Relaxed structures: C2/m TiO(001) on Pcca BiGaO3(001)

3 cells of TiO(001) on 2 of BiGaO3(001), with [1-10] along [010]; the film is strained by +1.2% and −4.3% in the plane and +0.6% along its normal. The learned potential PET-MAD placed the film on the substrate, for up to three pairs of terminations. DFT then relaxed up to 6 Å on each side of the interface, with the rest of the substrate held and the rest of the film rigid, and the same atoms of each slab alone.

The interface (16 Bi, 16 Ga, 93 O and 45 Ti atoms), relaxed in r2SCAN+rVV10:
170
Lattice="5.1431 0 0 0 10.8267 0 0 0 50.4" pbc="T T F"
O 3.397 3.028 6.905
O 3.397 8.441 6.905
Bi 4.869 4.145 7.915
Bi 4.869 9.559 7.915
Ga 2.709 2.04 8.246
Ga 2.709 7.453 8.246
O 0.915 2.176 8.563
O 0.915 7.589 8.563
O 3.631 0.543 8.834
O 3.631 5.956 8.834
O 3.619 3.261 9.531
O 3.619 8.675 9.531
O 0.881 4.848 10.026
O 0.881 10.261 10.026
Bi 5.062 1.34 10.333
Bi 5.062 6.754 10.333
Ga 2.452 4.161 10.675
Ga 2.452 9.574 10.675
O 1.88 2.678 11.689
O 3.313 5.403 11.749
O 1.88 8.091 11.689
O 3.313 10.816 11.749
Ga 2.572 1.353 12.802
Ga 2.572 6.767 12.802
Bi 0 4.06 13.067
Bi 0 9.473 13.067
O 1.187 0.512 13.688
O 3.956 2.194 13.688
O 1.187 5.926 13.688
O 3.956 7.608 13.688
O 1.187 3.219 14.696
O 3.956 4.901 14.696
O 1.187 8.632 14.696
O 3.956 10.315 14.696
Bi 0 1.353 15.317
Bi 0 6.767 15.317
Ga 2.572 4.06 15.582
Ga 2.572 9.473 15.582
O 1.854 0 16.661
O 3.289 2.707 16.661
O 1.854 5.413 16.661
O 3.289 8.12 16.661
Ga 2.572 1.353 17.741
Ga 2.572 6.767 17.741
Bi 0 4.06 18.006
Bi 0 9.473 18.006
O 3.956 0.512 18.627
O 1.187 2.194 18.627
O 3.956 5.926 18.627
O 1.187 7.608 18.627
O 3.956 3.219 19.635
O 1.187 4.901 19.635
O 3.956 8.632 19.635
O 1.187 10.315 19.635
Bi 0 1.353 20.256
Bi 0 6.767 20.256
Ga 2.572 4.06 20.521
Ga 2.572 9.473 20.521
O 3.235 0.136 21.471
O 3.358 5.462 21.476
O 1.89 8.073 21.607
O 1.784 2.893 21.778
Ga 2.589 1.353 22.731
Ga 2.715 6.735 22.659
Bi 0.103 9.483 22.824
Bi 0.306 4.006 23.111
O 1.061 0.627 23.377
O 3.981 2.265 23.548
O 3.919 7.761 23.569
O 1.881 5.562 23.866
O 3.844 10.376 24.306
O 1.265 8.917 24.499
O 1.342 3.075 24.654
Ga 3.097 8.772 25.061
Bi 4.986 1.209 25.151
Ga 2.364 4.466 25.344
O 4.095 4.187 25.8
Bi 0.524 7.494 26.054
O 3.221 1.382 26.91
O 1.498 4.913 26.96
Ti 4.879 4.249 27.513
Ti 3.183 7.931 27.638
Ti 1.702 0.75 27.764
O 0.623 2.492 27.873
O 4.013 6.067 27.887
O 2.391 9.73 27.921
Ti 4.004 1.675 28.655
Ti 2.275 5.285 28.678
Ti 0.632 8.919 28.668
O 3.403 3.6 28.804
O 5.129 10.806 28.795
O 1.673 7.184 28.898
Ti 1.663 2.85 29.694
Ti 5.054 6.467 29.672
Ti 3.387 10.064 29.686
O 5.059 2.14 30.502
O 3.315 5.74 30.497
O 1.633 9.356 30.533
Ti 0.991 0.432 30.652
Ti 4.408 4.037 30.657
Ti 2.689 7.646 30.687
Ti 3.367 1.41 31.476
O 2.629 3.274 31.54
Ti 1.631 5.013 31.487
O 0.907 6.875 31.54
Ti 5.083 8.625 31.485
O 4.352 10.49 31.538
O 1.706 0.732 32.474
O 5.124 4.337 32.472
O 3.424 7.948 32.479
O 4.259 1.804 33.398
O 2.544 5.412 33.398
O 0.83 9.021 33.398
Ti 0.037 0.017 33.463
Ti 3.466 3.626 33.463
Ti 1.751 7.235 33.463
Ti 2.469 1.084 34.268
Ti 0.755 4.693 34.268
Ti 4.184 8.302 34.268
O 1.744 2.922 34.392
O 0.03 6.531 34.392
O 3.458 10.14 34.392
Ti 0.038 2.198 35.263
Ti 3.467 5.807 35.263
Ti 1.752 9.416 35.263
O 3.475 1.468 36.133
O 1.761 5.077 36.133
O 0.046 8.686 36.133
Ti 2.75 3.306 36.251
Ti 1.035 6.915 36.251
Ti 4.464 10.524 36.251
Ti 1.754 0.77 37.064
O 0.965 2.594 37.128
Ti 0.04 4.379 37.064
O 4.394 6.203 37.128
Ti 3.469 7.988 37.064
O 2.679 9.812 37.128
O 0.095 0.056 38.059
O 3.524 3.664 38.059
O 1.81 7.273 38.059
O 2.613 1.125 38.983
Ti 1.842 2.969 39.004
O 0.899 4.734 38.983
Ti 0.127 6.578 39.004
O 4.327 8.343 38.983
Ti 3.556 10.187 39.004
Ti 0.841 0.369 39.869
Ti 4.269 3.978 39.869
Ti 2.555 7.587 39.869
O 0.125 2.235 39.958
O 3.554 5.844 39.958
O 1.84 9.453 39.958
Ti 3.557 1.526 40.839
Ti 1.842 5.135 40.839
Ti 0.128 8.744 40.839
O 1.806 0.792 41.726
O 0.092 4.401 41.726
O 3.521 8.01 41.726
Ti 1.135 2.683 41.919
Ti 4.564 6.292 41.919
Ti 2.849 9.9 41.919
O 4.53 1.927 42.635
O 2.815 5.536 42.635
O 1.101 9.145 42.635
Ti 0.076 0.039 42.754
Ti 3.505 3.648 42.754
Ti 1.79 7.257 42.754
O 1.981 2.99 43.504
O 0.267 6.599 43.504
O 3.696 10.208 43.504

The strained slab of C2/m TiO(001) alone (45 O and 45 Ti atoms), relaxed in r2SCAN+rVV10:
90
Lattice="5.1431 0 0 0 10.8267 0 0 0 28.8" pbc="T T F"
O 0.626 2.437 6.513
O 4.054 6.046 6.513
O 2.34 9.655 6.513
Ti 1.529 0.653 6.716
Ti 4.958 4.262 6.716
Ti 3.243 7.871 6.716
Ti 4.138 1.74 7.544
Ti 2.424 5.349 7.544
Ti 0.709 8.958 7.544
O 3.274 3.541 7.552
O 1.559 7.15 7.552
O 4.988 10.759 7.552
Ti 1.564 2.848 8.438
Ti 4.993 6.457 8.438
Ti 3.279 10.066 8.438
Ti 0.947 0.409 9.373
O 4.988 2.106 9.41
Ti 4.376 4.018 9.373
O 3.274 5.715 9.41
Ti 2.662 7.627 9.373
O 1.56 9.324 9.41
Ti 3.263 1.371 10.302
O 2.579 3.253 10.275
Ti 1.548 4.98 10.302
O 0.864 6.862 10.275
Ti 4.977 8.588 10.302
O 4.293 10.471 10.275
O 1.618 0.697 11.258
O 5.047 4.306 11.258
O 3.332 7.915 11.258
O 4.183 1.771 12.182
Ti 3.39 3.594 12.247
O 2.469 5.38 12.182
Ti 1.676 7.203 12.247
O 0.754 8.989 12.182
Ti 5.104 10.812 12.247
Ti 2.393 1.052 13.052
Ti 0.679 4.66 13.052
Ti 4.108 8.269 13.052
O 1.668 2.89 13.176
O 5.097 6.499 13.176
O 3.383 10.108 13.176
Ti 5.106 2.166 14.047
Ti 3.391 5.775 14.047
Ti 1.677 9.384 14.047
O 3.399 1.435 14.917
O 1.685 5.044 14.917
O 5.114 8.653 14.917
Ti 2.674 3.274 15.035
Ti 0.96 6.883 15.035
Ti 4.388 10.491 15.035
Ti 1.679 0.738 15.848
Ti 5.107 4.347 15.848
Ti 3.393 7.955 15.848
O 0.889 2.562 15.913
O 4.318 6.171 15.913
O 2.603 9.78 15.913
O 0.02 0.023 16.843
O 3.448 3.632 16.843
O 1.734 7.241 16.843
O 2.537 1.093 17.767
Ti 1.766 2.937 17.788
O 0.823 4.702 17.767
Ti 0.052 6.546 17.788
O 4.252 8.311 17.767
Ti 3.481 10.155 17.788
Ti 0.765 0.337 18.653
O 0.05 2.203 18.742
Ti 4.194 3.946 18.653
O 3.478 5.812 18.742
Ti 2.479 7.554 18.653
O 1.764 9.421 18.742
Ti 3.481 1.494 19.623
Ti 1.766 5.103 19.623
Ti 0.052 8.711 19.623
O 1.731 0.76 20.51
O 0.016 4.369 20.51
O 3.445 7.978 20.51
Ti 1.059 2.65 20.703
Ti 4.488 6.259 20.703
Ti 2.773 9.868 20.703
O 4.454 1.895 21.419
O 2.74 5.504 21.419
O 1.025 9.113 21.419
Ti 0 0.007 21.538
Ti 3.429 3.616 21.538
Ti 1.715 7.225 21.538
O 1.906 2.958 22.289
O 0.191 6.567 22.289
O 3.62 10.176 22.289

The interface (16 Bi, 16 Ga, 93 O and 45 Ti atoms), relaxed in r2SCAN+rVV10:
170
Lattice="5.1431 0 0 0 10.8267 0 0 0 50.4" pbc="T T F"
O 3.397 3.028 7.138
O 3.397 8.441 7.138
Bi 4.869 4.145 8.148
Bi 4.869 9.559 8.148
Ga 2.709 2.04 8.479
Ga 2.709 7.453 8.479
O 0.915 2.176 8.796
O 0.915 7.589 8.796
O 3.631 0.543 9.068
O 3.631 5.956 9.068
O 3.619 3.261 9.764
O 3.619 8.675 9.764
O 0.881 4.848 10.259
O 0.881 10.261 10.259
Bi 5.062 1.34 10.566
Bi 5.062 6.754 10.566
Ga 2.452 4.161 10.909
Ga 2.452 9.574 10.909
O 1.88 2.678 11.923
O 1.88 8.091 11.923
O 3.313 5.403 11.982
O 3.313 10.816 11.982
Ga 2.572 1.353 13.035
Ga 2.572 6.767 13.035
Bi 0 4.06 13.3
Bi 0 9.473 13.3
O 1.187 0.512 13.922
O 3.956 2.194 13.922
O 1.187 5.926 13.922
O 3.956 7.608 13.922
O 1.187 3.219 14.929
O 3.956 4.901 14.929
O 1.187 8.632 14.929
O 3.956 10.315 14.929
Bi 0 1.353 15.55
Bi 0 6.767 15.55
Ga 2.572 4.06 15.815
Ga 2.572 9.473 15.815
O 1.854 0 16.895
O 3.289 2.707 16.895
O 1.854 5.413 16.895
O 3.289 8.12 16.895
Ga 2.572 1.353 17.974
Ga 2.572 6.767 17.974
Bi 0 4.06 18.239
Bi 0 9.473 18.239
O 3.956 0.512 18.86
O 1.187 2.194 18.86
O 3.956 5.926 18.86
O 1.187 7.608 18.86
O 3.956 3.219 19.868
O 1.187 4.901 19.868
O 3.956 8.632 19.868
O 1.187 10.315 19.868
Bi 0 1.353 20.489
Bi 0 6.767 20.489
Ga 2.572 4.06 20.755
Ga 2.572 9.473 20.755
O 1.795 2.695 21.755
O 1.892 8.079 21.838
O 3.248 5.37 21.889
O 3.252 10.818 21.862
Ga 2.64 1.492 22.848
Ga 2.689 6.804 22.966
Bi 0.074 9.41 23.094
Bi 0.098 4.203 23.266
O 4.196 2.227 23.534
O 4.25 7.551 23.591
O 1.431 0.502 23.892
O 1.511 5.978 24.146
O 1.513 3.127 24.604
O 1.45 8.734 24.716
O 4.209 10.312 24.786
O 4.03 4.957 24.877
Ga 2.434 10.212 25.131
Bi 0.081 1.489 25.404
Bi 0.269 6.887 25.611
Ga 2.535 4.261 25.691
O 2.273 0.768 26.349
O 1.056 4.915 26.61
O 3.475 3.644 27.328
O 1.764 7.349 27.404
O 0.073 0.01 27.593
Ti 0.023 4.344 28.081
Ti 1.76 0.696 28.154
O 0.89 2.536 28.293
O 4.332 6.16 28.32
Ti 3.295 7.886 28.301
O 2.623 9.754 28.417
Ti 2.649 3.317 29.042
Ti 0.979 6.939 29.131
Ti 4.365 10.514 29.129
O 3.293 1.419 29.307
O 1.58 5.017 29.313
O 5.008 8.616 29.326
Ti 3.337 5.738 30.129
Ti 5.026 2.17 30.151
Ti 1.617 9.334 30.201
O 1.65 2.863 30.944
O 5.067 6.456 30.984
O 3.358 10.079 31.018
Ti 0.58 4.564 31.13
Ti 4.003 8.169 31.14
Ti 2.285 0.97 31.151
O 4.064 1.725 32.009
Ti 3.331 3.585 31.955
O 2.359 5.326 32.005
Ti 1.616 7.181 31.966
O 0.635 8.935 32.028
Ti 5.043 10.808 31.969
O 1.559 0.652 32.94
O 4.987 4.261 32.94
O 3.273 7.87 32.94
Ti 3.223 1.366 33.939
O 2.43 3.189 33.874
Ti 1.509 4.975 33.939
O 0.716 6.798 33.874
Ti 4.937 8.584 33.939
O 4.144 10.407 33.874
Ti 0.791 0.3 34.743
Ti 4.22 3.909 34.743
Ti 2.505 7.518 34.743
O 4.945 2.071 34.868
O 3.23 5.679 34.868
O 1.516 9.288 34.868
Ti 1.507 2.794 35.738
Ti 4.936 6.403 35.738
Ti 3.222 10.012 35.738
O 3.214 3.525 36.608
O 1.5 7.134 36.608
O 4.928 10.743 36.608
Ti 3.939 1.687 36.727
Ti 2.225 5.296 36.727
Ti 0.51 8.905 36.727
Ti 1.506 0.614 37.539
Ti 4.934 4.223 37.539
Ti 3.22 7.831 37.539
O 0.581 2.398 37.604
O 4.01 6.007 37.604
O 2.295 9.616 37.604
O 3.168 1.329 38.532
O 1.454 4.938 38.532
O 4.883 8.547 38.532
O 0.641 0.252 39.449
O 4.069 3.861 39.449
O 2.355 7.47 39.449
Ti 4.846 2.019 39.468
Ti 3.132 5.628 39.468
Ti 1.418 9.237 39.468
O 1.463 2.776 40.343
O 4.892 6.385 40.343
O 3.178 9.994 40.343
Ti 2.39 1.004 40.375
Ti 0.676 4.613 40.375
Ti 4.105 8.222 40.375
Ti 3.165 3.498 41.361
Ti 1.451 7.107 41.361
Ti 4.88 10.716 41.361
Ti 0.634 2.417 42.185
Ti 4.062 6.026 42.185
Ti 2.348 9.635 42.185
O 1.433 0.587 42.277
O 4.862 4.195 42.277
O 3.148 7.804 42.277
Ti 3.098 1.325 43.052
Ti 1.384 4.933 43.052
Ti 4.813 8.542 43.052
O 2.256 3.13 43.27
O 0.541 6.739 43.27
O 3.97 10.348 43.27

The strained slab of C2/m TiO(001) alone (45 O and 45 Ti atoms), relaxed in r2SCAN+rVV10:
90
Lattice="5.1431 0 0 0 10.8267 0 0 0 28.8" pbc="T T F"
O 0.223 0.07 6.558
O 3.651 3.679 6.558
O 1.937 7.287 6.558
Ti 1.773 0.744 7.223
Ti 0.058 4.353 7.223
Ti 3.486 7.962 7.223
O 1.038 2.615 7.366
O 4.467 6.224 7.366
O 2.753 9.833 7.366
Ti 2.779 3.37 8.123
Ti 1.064 6.979 8.123
Ti 4.493 10.588 8.122
O 3.386 1.452 8.331
O 1.672 5.061 8.331
O 5.1 8.67 8.331
Ti 0.01 2.185 9.17
Ti 3.439 5.794 9.17
Ti 1.724 9.403 9.17
O 1.746 2.909 10.01
O 0.032 6.518 10.01
O 3.461 10.127 10.01
Ti 2.358 0.996 10.132
Ti 0.644 4.605 10.132
Ti 4.073 8.214 10.132
Ti 5.14 0.024 11.002
O 4.139 1.76 11.015
Ti 3.426 3.633 11.002
O 2.425 5.369 11.016
Ti 1.711 7.242 11.002
O 0.711 8.978 11.016
O 1.645 0.696 11.955
O 5.074 4.305 11.955
O 3.359 7.914 11.955
O 2.516 3.233 12.889
O 0.802 6.842 12.889
O 4.231 10.451 12.889
Ti 3.309 1.411 12.954
Ti 1.595 5.02 12.954
Ti 5.024 8.629 12.954
Ti 0.877 0.344 13.758
Ti 4.306 3.953 13.758
Ti 2.591 7.562 13.758
O 5.031 2.115 13.883
O 3.317 5.724 13.883
O 1.602 9.333 13.883
Ti 1.594 2.839 14.754
Ti 5.022 6.448 14.754
Ti 3.308 10.057 14.754
O 3.3 3.569 15.623
O 1.586 7.178 15.623
O 5.014 10.787 15.623
Ti 4.025 1.731 15.742
Ti 2.311 5.34 15.742
Ti 0.596 8.949 15.742
Ti 1.592 0.658 16.554
O 0.667 2.443 16.619
Ti 5.021 4.267 16.554
O 4.096 6.052 16.619
Ti 3.306 7.876 16.554
O 2.381 9.661 16.619
O 3.254 1.373 17.547
O 1.54 4.982 17.547
O 4.969 8.591 17.547
O 0.727 0.297 18.464
Ti 4.932 2.064 18.483
O 4.155 3.906 18.464
Ti 3.218 5.673 18.483
O 2.441 7.515 18.464
Ti 1.504 9.281 18.483
Ti 2.476 1.048 19.39
O 1.55 2.82 19.358
Ti 0.762 4.657 19.39
O 4.978 6.429 19.358
Ti 4.191 8.266 19.39
O 3.264 10.038 19.358
Ti 3.251 3.543 20.376
Ti 1.537 7.151 20.376
Ti 4.966 10.76 20.376
Ti 0.72 2.462 21.2
Ti 4.149 6.071 21.2
Ti 2.434 9.68 21.2
O 1.519 0.631 21.292
O 4.948 4.24 21.292
O 3.234 7.849 21.292
Ti 3.184 1.369 22.067
Ti 1.47 4.978 22.067
Ti 4.899 8.587 22.067
O 2.342 3.175 22.285
O 0.627 6.784 22.285
O 4.056 10.393 22.285
